Relaxed structures from a DFT study of F at the coincidence interface of Mo(110) with β-Si3N4(0001)

They can include metastable forms and reference structures, such as a clean host or a free molecule. Learned potentials proposed many of the starting structures, and made any amorphous part.

A periodic cell (FMo90N64Si48), relaxed in r2SCAN with the first 43 atoms held:
203
Lattice="0 7.7175 0 -13.6428 0 0 -1.589 -1.1952 25.0863" pbc="T T T"
Mo -8.42 0.877 0.298
Mo -11.044 1.123 0.42
Mo -5.679 1.087 0.377
Mo -12.134 3.573 0.398
Mo -6.43 3.648 0.365
Mo -1.152 3.65 0.389
Mo -9.145 3.692 0.401
Mo -12.894 6.326 0.419
Mo -1.97 6.362 0.403
Mo -0.095 1.065 0.539
Mo -3.803 3.901 0.468
Mo -4.747 6.328 0.488
Mo -2.956 1.171 0.599
Mo -10.226 6.048 0.669
Mo -7.429 6.262 0.733
N -11.529 1.501 22.033
N -2.222 1.028 22.066
N -6.637 1.457 22.091
Si -14.833 2.458 22.116
N -9.056 4.964 22.099
N -4.761 5.199 22.065
N -13.46 5.405 22.12
Si -10.848 -0.092 22.189
Si -8.401 1.648 22.213
Si -4.013 3.615 22.18
N -2.261 3.849 22.215
Si -1.586 5.47 22.223
Si -7.99 6.339 22.232
N -9.079 0.025 22.329
N -4.514 -0.034 23.431
Si -12.052 2.371 23.426
N -13.751 2.521 23.428
Si -2.784 0.249 23.51
Si -5.623 1.343 23.496
Si -12.49 5.491 23.542
Si -5.175 6.053 23.508
N -11.491 -0.788 23.635
N -8.998 2.539 23.582
N -4.45 2.666 23.573
N -11.335 4.028 23.596
Si -9.538 4.213 23.588
N -6.906 6.341 23.62
N -2.11 6.243 23.74
Mo -10.16 2.355 2.578
Mo -7.415 2.399 2.603
Mo -0.175 4.974 2.603
Mo -11.988 7.514 2.646
Mo -6.507 -0.108 2.72
Mo -12.908 2.391 2.699
Mo -4.709 2.437 2.675
Mo -1.978 2.444 2.659
Mo -11.086 4.909 2.684
Mo -8.319 4.923 2.745
Mo -5.6 4.966 2.724
Mo -2.889 5.01 2.678
Mo -9.255 7.546 2.684
Mo -1.077 7.536 2.67
Mo -3.815 7.556 2.68
Mo -13.814 1.116 4.891
Mo -11.081 1.099 4.898
Mo -8.366 1.108 4.886
Mo -5.616 1.122 4.891
Mo -2.89 1.117 4.906
Mo -12.001 3.664 4.893
Mo -9.264 3.662 4.891
Mo -6.526 3.676 4.911
Mo -3.788 3.693 4.91
Mo -1.076 3.697 4.907
Mo -10.182 6.248 4.9
Mo -12.901 6.25 4.889
Mo -7.443 6.255 4.92
Mo -4.718 6.254 4.916
Mo -1.98 6.263 4.909
Mo -12.002 -0.177 7.121
Mo -9.264 -0.174 7.117
Mo -6.534 -0.173 7.139
Mo -3.797 -0.168 7.136
Mo -1.084 -0.168 7.133
Mo -12.907 2.402 7.127
Mo -10.179 2.393 7.113
Mo -7.435 2.405 7.117
Mo -4.708 2.403 7.123
Mo -1.994 2.413 7.139
Mo -11.095 4.961 7.125
Mo -8.365 4.967 7.119
Mo -5.606 4.974 7.143
Mo -13.817 4.97 7.15
Mo -2.896 4.984 7.152
Mo -11.098 1.125 9.333
Mo -8.35 1.118 9.322
Mo -5.639 1.057 9.316
Mo -9.267 3.674 9.332
Mo -6.549 3.691 9.303
Mo -7.444 6.233 9.347
Mo -12.908 6.259 9.342
Mo -2.918 1.097 9.37
Mo -13.837 1.169 9.359
Mo -11.984 3.674 9.399
Mo -3.798 3.697 9.409
Mo -1.086 3.705 9.386
Mo -10.182 6.226 9.352
Mo -4.757 6.25 9.413
Mo -2.025 6.267 9.402
Mo -9.199 -0.155 11.406
Mo -4.779 2.398 11.4
Mo -1.109 -0.197 11.501
Mo -12.017 -0.119 11.48
Mo -7.425 2.421 11.481
Mo -13.677 5.043 11.547
Mo -6.504 -0.088 11.621
Mo -10.22 2.343 11.597
Mo -12.928 2.376 11.592
Mo -8.345 4.844 11.562
Mo -11.02 5.028 11.571
Mo -5.677 5.034 11.64
Mo -2.896 4.987 11.598
Mo -3.797 -0.095 11.74
Mo -2.067 2.278 11.725
N -2.347 0.642 13.134
N -11.54 1.404 13.334
N -2.361 3.692 13.326
N -6.767 1.341 13.432
Si -4.095 3.555 13.502
N -9.077 4.967 13.532
N -4.685 5.207 13.489
Si -10.869 -0.319 13.588
Si -8.511 1.598 13.577
Si -14.317 3.468 13.614
Si -7.987 6.336 13.58
N -9.142 -0.039 13.654
Si -0.894 6.546 13.719
N -13.579 5.077 13.808
F -13.593 -0.091 14.494
N -4.607 0.021 14.721
Si -2.86 0.217 14.808
Si -5.692 1.413 14.83
Si -12.042 2.214 14.843
N -11.316 3.82 14.846
Si -9.575 4.066 14.91
Si -5.245 6.101 14.868
N -8.882 2.468 15.015
N -13.766 2.567 14.979
N -4.606 2.784 14.964
N -6.995 6.273 14.999
N -2.092 6.381 14.966
N -11.303 6.578 15.046
Si -12.362 5.188 15.051
N -2.315 1.074 16.267
N -11.591 1.377 16.325
N -6.61 1.434 16.344
Si -1.22 2.455 16.318
N -2.272 3.87 16.287
N -4.765 5.278 16.344
Si -10.823 -0.21 16.43
N -9.07 -0.007 16.416
Si -8.363 1.605 16.423
Si -4.035 3.67 16.357
N -9.082 4.887 16.386
N -13.416 5.304 16.445
Si -1.556 5.482 16.358
Si -8.022 6.29 16.418
N -4.553 0.013 17.738
Si -2.793 0.207 17.736
Si -5.602 1.431 17.772
Si -12.107 2.258 17.752
N -13.878 2.399 17.773
N -4.542 2.842 17.804
N -11.383 3.873 17.792
Si -9.614 4.06 17.82
Si -5.269 6.118 17.788
N -2.042 6.328 17.811
N -8.856 2.467 17.851
Si -12.428 5.299 17.864
N -7.033 6.281 17.852
N -11.35 6.698 17.878
N -2.28 1.027 19.198
N -11.598 1.437 19.209
N -6.591 1.461 19.226
Si -1.222 2.441 19.213
N -2.265 3.864 19.239
N -4.785 5.262 19.228
Si -10.834 -0.153 19.296
N -9.075 0.021 19.328
Si -8.355 1.63 19.293
Si -4.024 3.669 19.252
N -9.094 4.907 19.257
N -13.428 5.345 19.288
Si -1.559 5.479 19.272
Si -8.03 6.315 19.299
Si -2.796 0.19 20.644
Si -12.1 2.32 20.621
N -13.865 2.447 20.641
N -4.558 0.003 20.677
Si -5.603 1.427 20.663
N -8.859 2.482 20.729
N -4.518 2.812 20.692
N -11.38 3.931 20.715
Si -9.602 4.086 20.704
Si -12.425 5.351 20.71
Si -5.275 6.105 20.67
N -7.033 6.309 20.735
N -2.071 6.304 20.729
N -11.357 -0.964 20.75

A periodic cell (FMo90N64Si48), relaxed in r2SCAN with the first 43 atoms held:
203
Lattice="0 7.7175 0 -13.6428 0 0 -1.589 -1.1952 25.0863" pbc="T T T"
Mo -8.42 0.877 0.298
Mo -11.044 1.123 0.42
Mo -5.679 1.087 0.377
Mo -12.134 3.573 0.398
Mo -6.43 3.648 0.365
Mo -1.152 3.65 0.389
Mo -9.145 3.692 0.401
Mo -12.894 6.326 0.419
Mo -1.97 6.362 0.403
Mo -0.095 1.065 0.539
Mo -3.803 3.901 0.468
Mo -4.747 6.328 0.488
Mo -2.956 1.171 0.599
Mo -10.226 6.048 0.669
Mo -7.429 6.262 0.733
N -11.529 1.501 22.033
N -2.222 1.028 22.066
N -6.637 1.457 22.091
Si -14.833 2.458 22.116
N -9.056 4.964 22.099
N -4.761 5.199 22.065
N -13.46 5.405 22.12
Si -10.848 -0.092 22.189
Si -8.401 1.648 22.213
Si -4.013 3.615 22.18
N -2.261 3.849 22.215
Si -1.586 5.47 22.223
Si -7.99 6.339 22.232
N -9.079 0.025 22.329
N -4.514 -0.034 23.431
Si -12.052 2.371 23.426
N -13.751 2.521 23.428
Si -2.784 0.249 23.51
Si -5.623 1.343 23.496
Si -12.49 5.491 23.542
Si -5.175 6.053 23.508
N -11.491 -0.788 23.635
N -8.998 2.539 23.582
N -4.45 2.666 23.573
N -11.335 4.028 23.596
Si -9.538 4.213 23.588
N -6.906 6.341 23.62
N -2.11 6.243 23.74
Mo -10.153 2.355 2.576
Mo -7.408 2.4 2.601
Mo -0.168 4.974 2.603
Mo -11.982 7.514 2.643
Mo -6.498 -0.107 2.718
Mo -12.902 2.392 2.7
Mo -4.7 2.439 2.674
Mo -1.971 2.444 2.656
Mo -11.078 4.909 2.683
Mo -8.31 4.923 2.744
Mo -5.592 4.967 2.723
Mo -2.88 5.011 2.677
Mo -9.247 7.546 2.682
Mo -1.07 7.537 2.67
Mo -3.808 7.556 2.68
Mo -13.802 1.116 4.888
Mo -11.066 1.1 4.893
Mo -8.35 1.109 4.881
Mo -5.6 1.121 4.889
Mo -2.875 1.118 4.908
Mo -11.986 3.663 4.89
Mo -9.248 3.663 4.887
Mo -6.509 3.675 4.908
Mo -3.773 3.693 4.908
Mo -1.064 3.701 4.907
Mo -10.168 6.248 4.897
Mo -12.888 6.252 4.888
Mo -7.428 6.256 4.917
Mo -4.7 6.255 4.914
Mo -1.969 6.263 4.906
Mo -11.985 -0.173 7.118
Mo -9.241 -0.173 7.111
Mo -6.508 -0.172 7.137
Mo -3.772 -0.167 7.141
Mo -1.06 -0.167 7.136
Mo -12.888 2.404 7.118
Mo -10.155 2.394 7.104
Mo -7.414 2.408 7.112
Mo -4.681 2.41 7.122
Mo -1.97 2.41 7.14
Mo -13.797 4.967 7.14
Mo -11.074 4.965 7.119
Mo -8.341 4.969 7.108
Mo -5.584 4.98 7.139
Mo -2.87 4.992 7.158
Mo -11.066 1.132 9.312
Mo -8.32 1.12 9.319
Mo -5.62 1.064 9.306
Mo -9.236 3.678 9.329
Mo -6.525 3.7 9.289
Mo -10.146 6.222 9.336
Mo -7.411 6.239 9.344
Mo -12.878 6.259 9.338
Mo -2.885 1.093 9.373
Mo -13.826 1.162 9.38
Mo -11.948 3.665 9.373
Mo -3.774 3.713 9.393
Mo -1.068 3.703 9.381
Mo -4.715 6.249 9.424
Mo -1.977 6.282 9.425
Mo -11.958 -0.165 11.393
Mo -9.177 -0.152 11.401
Mo -4.756 2.444 11.361
Mo -7.397 2.419 11.492
Mo -8.308 4.847 11.548
Mo -13.609 4.96 11.486
Mo -6.474 -0.075 11.63
Mo -1.04 -0.092 11.573
Mo -10.186 2.35 11.586
Mo -12.874 2.372 11.577
Mo -10.973 5.028 11.594
Mo -3.808 -0.046 11.699
Mo -2.074 2.318 11.728
Mo -5.653 5.037 11.65
Mo -2.84 5.041 11.671
N -2.448 0.686 13.119
N -6.795 1.337 13.449
N -11.543 1.428 13.355
N -2.366 3.675 13.36
Si -4.112 3.528 13.501
N -9.146 4.976 13.51
N -4.681 5.191 13.504
Si -10.903 -0.281 13.563
Si -8.532 1.601 13.581
Si -14.313 3.361 13.598
Si -1.257 6.175 13.583
Si -8.027 6.329 13.574
F -13.794 -0.245 13.725
N -9.168 -0.037 13.652
N -13.652 4.992 13.79
N -4.636 0.013 14.747
Si -2.89 0.246 14.807
Si -5.717 1.403 14.839
Si -12.045 2.228 14.857
N -11.362 3.851 14.852
Si -9.616 4.076 14.902
Si -5.266 6.092 14.87
N -13.785 2.486 14.984
N -8.916 2.479 15.015
N -4.62 2.767 14.97
Si -12.428 5.216 15.02
N -7.024 6.255 14.987
N -2.135 6.398 15.021
N -11.421 6.644 15.017
N -2.334 1.074 16.277
N -11.596 1.396 16.337
Si -1.235 2.448 16.329
N -2.286 3.868 16.295
N -4.791 5.268 16.347
Si -10.859 -0.2 16.419
N -9.101 -0.007 16.402
N -6.638 1.433 16.35
Si -8.392 1.609 16.421
Si -4.054 3.663 16.358
N -9.12 4.898 16.378
N -13.446 5.314 16.441
Si -1.58 5.48 16.389
Si -8.048 6.292 16.411
N -4.574 0.011 17.743
Si -2.816 0.209 17.745
Si -5.622 1.429 17.774
Si -12.12 2.266 17.761
N -13.891 2.403 17.779
N -4.556 2.836 17.807
N -11.402 3.88 17.796
Si -9.634 4.066 17.819
Si -5.289 6.114 17.787
N -7.054 6.281 17.844
N -2.063 6.33 17.83
N -8.874 2.473 17.852
Si -12.446 5.303 17.858
N -11.373 6.705 17.868
N -2.292 1.03 19.202
N -11.608 1.44 19.211
N -6.604 1.462 19.23
Si -1.233 2.443 19.219
N -2.276 3.865 19.244
N -4.8 5.259 19.227
Si -10.846 -0.151 19.29
N -9.087 0.024 19.321
Si -8.368 1.634 19.293
Si -4.036 3.668 19.253
N -9.108 4.91 19.255
N -13.439 5.347 19.288
Si -1.569 5.479 19.283
Si -8.042 6.317 19.296
Si -2.803 0.191 20.649
Si -12.104 2.321 20.624
N -13.869 2.448 20.641
N -11.361 -0.963 20.747
N -4.564 0.002 20.678
Si -5.609 1.426 20.663
N -8.865 2.484 20.73
N -4.524 2.811 20.693
N -11.385 3.932 20.715
Si -9.608 4.088 20.705
Si -12.43 5.352 20.708
Si -5.282 6.104 20.67
N -7.04 6.31 20.731
N -2.078 6.305 20.736

A periodic cell (FMo90N64Si48), relaxed in r2SCAN with the first 43 atoms held:
203
Lattice="0 7.7175 0 -13.6428 0 0 -1.589 -1.1952 25.0863" pbc="T T T"
Mo -8.42 0.877 0.298
Mo -11.044 1.123 0.42
Mo -5.679 1.087 0.377
Mo -12.134 3.573 0.398
Mo -6.43 3.648 0.365
Mo -1.152 3.65 0.389
Mo -9.145 3.692 0.401
Mo -12.894 6.326 0.419
Mo -1.97 6.362 0.403
Mo -0.095 1.065 0.539
Mo -3.803 3.901 0.468
Mo -4.747 6.328 0.488
Mo -2.956 1.171 0.599
Mo -10.226 6.048 0.669
Mo -7.429 6.262 0.733
N -11.529 1.501 22.033
N -2.222 1.028 22.066
N -6.637 1.457 22.091
Si -14.833 2.458 22.116
N -9.056 4.964 22.099
N -4.761 5.199 22.065
N -13.46 5.405 22.12
Si -10.848 -0.092 22.189
Si -8.401 1.648 22.213
Si -4.013 3.615 22.18
N -2.261 3.849 22.215
Si -1.586 5.47 22.223
Si -7.99 6.339 22.232
N -9.079 0.025 22.329
N -4.514 -0.034 23.431
Si -12.052 2.371 23.426
N -13.751 2.521 23.428
Si -2.784 0.249 23.51
Si -5.623 1.343 23.496
Si -12.49 5.491 23.542
Si -5.175 6.053 23.508
N -11.491 -0.788 23.635
N -8.998 2.539 23.582
N -4.45 2.666 23.573
N -11.335 4.028 23.596
Si -9.538 4.213 23.588
N -6.906 6.341 23.62
N -2.11 6.243 23.74
Mo -10.161 2.35 2.577
Mo -7.415 2.395 2.6
Mo -0.174 4.968 2.603
Mo -11.989 7.509 2.643
Mo -6.505 -0.111 2.719
Mo -12.909 2.387 2.699
Mo -4.706 2.434 2.674
Mo -1.977 2.439 2.658
Mo -11.086 4.905 2.681
Mo -8.318 4.919 2.743
Mo -5.599 4.962 2.721
Mo -2.886 5.005 2.678
Mo -9.255 7.542 2.682
Mo -1.076 7.532 2.671
Mo -3.814 7.55 2.679
Mo -13.815 1.103 4.891
Mo -11.082 1.09 4.896
Mo -8.366 1.1 4.882
Mo -5.614 1.113 4.888
Mo -2.887 1.109 4.91
Mo -12 3.652 4.891
Mo -9.263 3.654 4.884
Mo -6.524 3.667 4.905
Mo -3.787 3.682 4.907
Mo -1.075 3.688 4.909
Mo -12.901 6.242 4.889
Mo -10.184 6.24 4.899
Mo -7.445 6.249 4.915
Mo -4.714 6.248 4.912
Mo -1.979 6.252 4.906
Mo -12.01 -0.188 7.129
Mo -9.267 -0.183 7.113
Mo -6.534 -0.181 7.132
Mo -3.792 -0.183 7.139
Mo -1.08 -0.181 7.146
Mo -12.905 2.382 7.122
Mo -10.178 2.377 7.105
Mo -7.438 2.395 7.108
Mo -4.702 2.394 7.12
Mo -1.987 2.387 7.144
Mo -13.815 4.946 7.14
Mo -11.095 4.949 7.121
Mo -8.366 4.956 7.109
Mo -5.609 4.969 7.13
Mo -2.892 4.977 7.146
Mo -11.095 1.104 9.339
Mo -8.348 1.11 9.319
Mo -5.643 1.053 9.306
Mo -9.255 3.665 9.322
Mo -6.549 3.692 9.288
Mo -12.907 6.233 9.342
Mo -10.178 6.213 9.345
Mo -7.445 6.232 9.334
Mo -13.856 1.115 9.421
Mo -2.913 1.072 9.396
Mo -11.965 3.637 9.367
Mo -3.812 3.684 9.366
Mo -1.092 3.665 9.367
Mo -4.754 6.245 9.405
Mo -2.015 6.248 9.418
Mo -9.209 -0.153 11.402
Mo -4.766 2.437 11.375
Mo -12.051 -0.291 11.473
Mo -7.417 2.418 11.488
Mo -8.331 4.845 11.55
Mo -13.633 4.898 11.455
Mo -2.948 4.992 11.545
Mo -6.499 -0.075 11.616
Mo -10.194 2.345 11.587
Mo -12.862 2.359 11.566
Mo -10.991 4.983 11.585
Mo -5.701 5.06 11.63
Mo -1.112 -0.184 11.659
Mo -3.815 -0.043 11.729
Mo -2.074 2.302 11.743
N -2.398 0.715 13.138
F -13.419 -0.179 13.239
N -6.764 1.347 13.444
N -11.432 1.534 13.398
N -2.316 3.863 13.434
Si -4.095 3.539 13.493
N -9.118 4.991 13.517
N -4.708 5.182 13.491
Si -1.635 5.65 13.539
Si -10.878 -0.189 13.578
Si -8.5 1.621 13.588
Si -14.226 3.281 13.568
Si -8.006 6.345 13.571
N -9.14 -0.016 13.655
N -13.671 4.978 13.751
N -4.593 0.01 14.723
Si -2.828 0.231 14.79
Si -5.679 1.403 14.83
Si -11.992 2.285 14.882
N -11.358 3.922 14.861
Si -9.606 4.109 14.907
Si -5.255 6.098 14.865
N -13.749 2.468 14.997
N -8.899 2.508 15.016
N -4.575 2.768 14.966
Si -12.451 5.281 14.979
N -7.007 6.278 14.99
N -2.108 6.37 15.003
N -11.432 6.706 15.005
N -2.294 1.055 16.27
N -6.613 1.444 16.339
Si -1.209 2.443 16.334
N -2.26 3.866 16.305
N -4.776 5.269 16.342
Si -10.846 -0.172 16.418
N -9.085 0.015 16.4
N -11.556 1.436 16.354
Si -8.372 1.631 16.416
Si -4.032 3.667 16.36
N -9.107 4.923 16.384
N -13.432 5.339 16.43
Si -1.553 5.482 16.402
Si -8.033 6.314 16.412
N -4.559 0.014 17.735
Si -2.802 0.21 17.742
Si -5.607 1.434 17.77
Si -12.1 2.285 17.774
N -13.873 2.41 17.786
N -8.853 2.491 17.85
N -4.538 2.838 17.806
N -11.387 3.898 17.803
Si -9.619 4.082 17.819
Si -12.43 5.319 17.848
Si -5.277 6.118 17.784
N -7.04 6.293 17.846
N -2.053 6.331 17.831
N -11.363 6.724 17.862
N -2.283 1.032 19.2
N -11.594 1.451 19.218
N -6.594 1.466 19.225
Si -1.224 2.446 19.221
N -2.267 3.868 19.247
N -4.793 5.262 19.226
Si -10.837 -0.142 19.291
N -9.078 0.033 19.319
Si -8.357 1.642 19.29
Si -4.027 3.671 19.254
N -9.099 4.92 19.258
N -13.429 5.354 19.28
Si -1.559 5.481 19.285
Si -8.032 6.326 19.296
Si -2.798 0.193 20.647
Si -12.1 2.326 20.628
N -13.865 2.45 20.644
N -11.358 -0.959 20.744
N -4.56 0.004 20.675
Si -5.606 1.428 20.663
N -8.859 2.488 20.729
N -4.52 2.813 20.692
N -11.381 3.936 20.718
Si -9.603 4.091 20.704
Si -12.426 5.356 20.706
Si -5.278 6.105 20.67
N -7.035 6.314 20.733
N -2.073 6.307 20.735

A periodic cell (FMo90N64Si48), relaxed in r2SCAN with the first 43 atoms held:
203
Lattice="0 7.7175 0 -13.6428 0 0 -1.589 -1.1952 25.0863" pbc="T T T"
Mo -8.42 0.877 0.298
Mo -11.044 1.123 0.42
Mo -5.679 1.087 0.377
Mo -12.134 3.573 0.398
Mo -6.43 3.648 0.365
Mo -1.152 3.65 0.389
Mo -9.145 3.692 0.401
Mo -12.894 6.326 0.419
Mo -1.97 6.362 0.403
Mo -0.095 1.065 0.539
Mo -3.803 3.901 0.468
Mo -4.747 6.328 0.488
Mo -2.956 1.171 0.599
Mo -10.226 6.048 0.669
Mo -7.429 6.262 0.733
N -11.529 1.501 22.033
N -2.222 1.028 22.066
N -6.637 1.457 22.091
Si -14.833 2.458 22.116
N -9.056 4.964 22.099
N -4.761 5.199 22.065
N -13.46 5.405 22.12
Si -10.848 -0.092 22.189
Si -8.401 1.648 22.213
Si -4.013 3.615 22.18
N -2.261 3.849 22.215
Si -1.586 5.47 22.223
Si -7.99 6.339 22.232
N -9.079 0.025 22.329
N -4.514 -0.034 23.431
Si -12.052 2.371 23.426
N -13.751 2.521 23.428
Si -2.784 0.249 23.51
Si -5.623 1.343 23.496
Si -12.49 5.491 23.542
Si -5.175 6.053 23.508
N -11.491 -0.788 23.635
N -8.998 2.539 23.582
N -4.45 2.666 23.573
N -11.335 4.028 23.596
Si -9.538 4.213 23.588
N -6.906 6.341 23.62
N -2.11 6.243 23.74
Mo -10.153 2.355 2.576
Mo -7.407 2.4 2.603
Mo -0.167 4.974 2.603
Mo -11.981 7.514 2.642
Mo -6.498 -0.107 2.719
Mo -12.898 2.391 2.699
Mo -4.7 2.438 2.672
Mo -1.969 2.444 2.657
Mo -11.076 4.908 2.684
Mo -8.31 4.922 2.744
Mo -5.592 4.966 2.725
Mo -2.88 5.009 2.675
Mo -9.246 7.546 2.684
Mo -1.069 7.536 2.67
Mo -3.807 7.554 2.68
Mo -13.797 1.114 4.888
Mo -11.062 1.102 4.9
Mo -8.35 1.111 4.884
Mo -5.602 1.119 4.893
Mo -2.874 1.117 4.904
Mo -11.984 3.664 4.89
Mo -9.246 3.665 4.89
Mo -6.51 3.676 4.911
Mo -3.773 3.691 4.908
Mo -1.058 3.699 4.902
Mo -12.883 6.25 4.887
Mo -10.166 6.249 4.9
Mo -7.428 6.256 4.922
Mo -4.7 6.255 4.913
Mo -1.966 6.263 4.907
Mo -11.979 -0.174 7.119
Mo -9.238 -0.169 7.117
Mo -6.512 -0.172 7.133
Mo -3.774 -0.171 7.139
Mo -1.054 -0.168 7.129
Mo -12.885 2.407 7.125
Mo -10.155 2.395 7.105
Mo -7.415 2.412 7.122
Mo -4.682 2.408 7.119
Mo -1.965 2.407 7.131
Mo -13.792 4.971 7.145
Mo -11.064 4.962 7.127
Mo -8.341 4.97 7.125
Mo -5.587 4.98 7.14
Mo -2.866 4.986 7.147
Mo -11.067 1.136 9.32
Mo -8.324 1.119 9.314
Mo -5.62 1.055 9.312
Mo -6.511 3.694 9.314
Mo -10.157 6.235 9.349
Mo -12.866 6.254 9.334
Mo -2.871 1.094 9.351
Mo -13.813 1.165 9.361
Mo -11.941 3.667 9.379
Mo -9.228 3.683 9.364
Mo -3.761 3.704 9.366
Mo -1.062 3.706 9.389
Mo -7.407 6.234 9.363
Mo -4.698 6.261 9.399
Mo -1.983 6.273 9.418
Mo -4.679 2.392 11.334
Mo -9.188 -0.13 11.393
Mo -1.03 -0.186 11.539
Mo -12.005 -0.144 11.463
Mo -7.352 2.371 11.538
Mo -8.334 4.887 11.53
Mo -13.583 4.971 11.493
Mo -6.475 -0.11 11.628
Mo -12.882 2.368 11.589
Mo -10.183 2.351 11.597
Mo -10.921 5.051 11.643
Mo -5.547 5.063 11.638
Mo -2.037 2.27 11.714
Mo -2.867 4.987 11.673
Mo -3.788 -0.06 11.759
F -6.985 3.987 12.958
N -2.344 0.655 13.133
N -11.569 1.418 13.345
N -2.342 3.618 13.353
N -6.818 1.261 13.471
Si -4.084 3.473 13.505
N -9.298 5.051 13.511
N -4.592 5.159 13.518
Si -1.346 6.1 13.47
Si -10.937 -0.31 13.578
Si -8.548 1.586 13.599
Si -14.29 3.346 13.595
Si -8.101 6.354 13.586
N -9.217 -0.021 13.665
N -13.665 4.998 13.792
N -4.602 -0.008 14.706
Si -2.842 0.242 14.806
Si -5.709 1.372 14.833
Si -5.255 6.07 14.842
Si -12.055 2.216 14.86
N -11.389 3.842 14.866
Si -9.649 4.084 14.898
N -13.793 2.452 14.981
N -8.916 2.496 15.015
N -4.614 2.739 14.978
Si -12.455 5.211 15.025
N -7.035 6.233 14.959
N -2.03 6.432 15.002
N -11.483 6.661 15.037
N -2.334 1.076 16.283
N -11.593 1.397 16.342
N -6.635 1.415 16.345
Si -1.237 2.449 16.332
N -2.287 3.872 16.282
N -4.792 5.264 16.336
Si -10.866 -0.201 16.428
N -9.104 -0.01 16.394
Si -8.39 1.61 16.416
Si -4.056 3.657 16.354
N -9.135 4.902 16.374
Si -1.561 5.479 16.383
Si -8.047 6.285 16.401
N -13.446 5.288 16.457
N -4.573 0.007 17.734
Si -2.816 0.206 17.746
Si -5.621 1.426 17.771
Si -12.118 2.266 17.765
N -13.891 2.404 17.779
N -8.867 2.473 17.849
N -4.557 2.835 17.806
N -11.397 3.876 17.804
Si -9.632 4.064 17.817
Si -5.29 6.111 17.778
N -7.055 6.275 17.835
N -2.06 6.329 17.822
Si -12.442 5.295 17.867
N -11.375 6.702 17.875
N -2.292 1.028 19.202
N -11.607 1.438 19.213
N -6.602 1.459 19.228
Si -1.233 2.442 19.22
N -2.277 3.864 19.24
N -4.801 5.26 19.222
Si -10.845 -0.153 19.294
N -9.086 0.023 19.318
Si -8.365 1.632 19.291
Si -4.038 3.668 19.251
N -9.105 4.908 19.253
N -13.439 5.344 19.292
Si -1.569 5.478 19.28
Si -8.041 6.316 19.292
Si -2.803 0.19 20.649
Si -12.104 2.321 20.625
N -13.869 2.447 20.641
N -11.36 -0.964 20.749
N -4.564 0.001 20.676
Si -5.609 1.426 20.663
N -8.863 2.483 20.729
N -4.524 2.812 20.692
N -11.384 3.931 20.717
Si -9.607 4.087 20.705
Si -12.429 5.351 20.71
Si -5.282 6.103 20.668
N -7.04 6.309 20.728
N -2.078 6.304 20.733
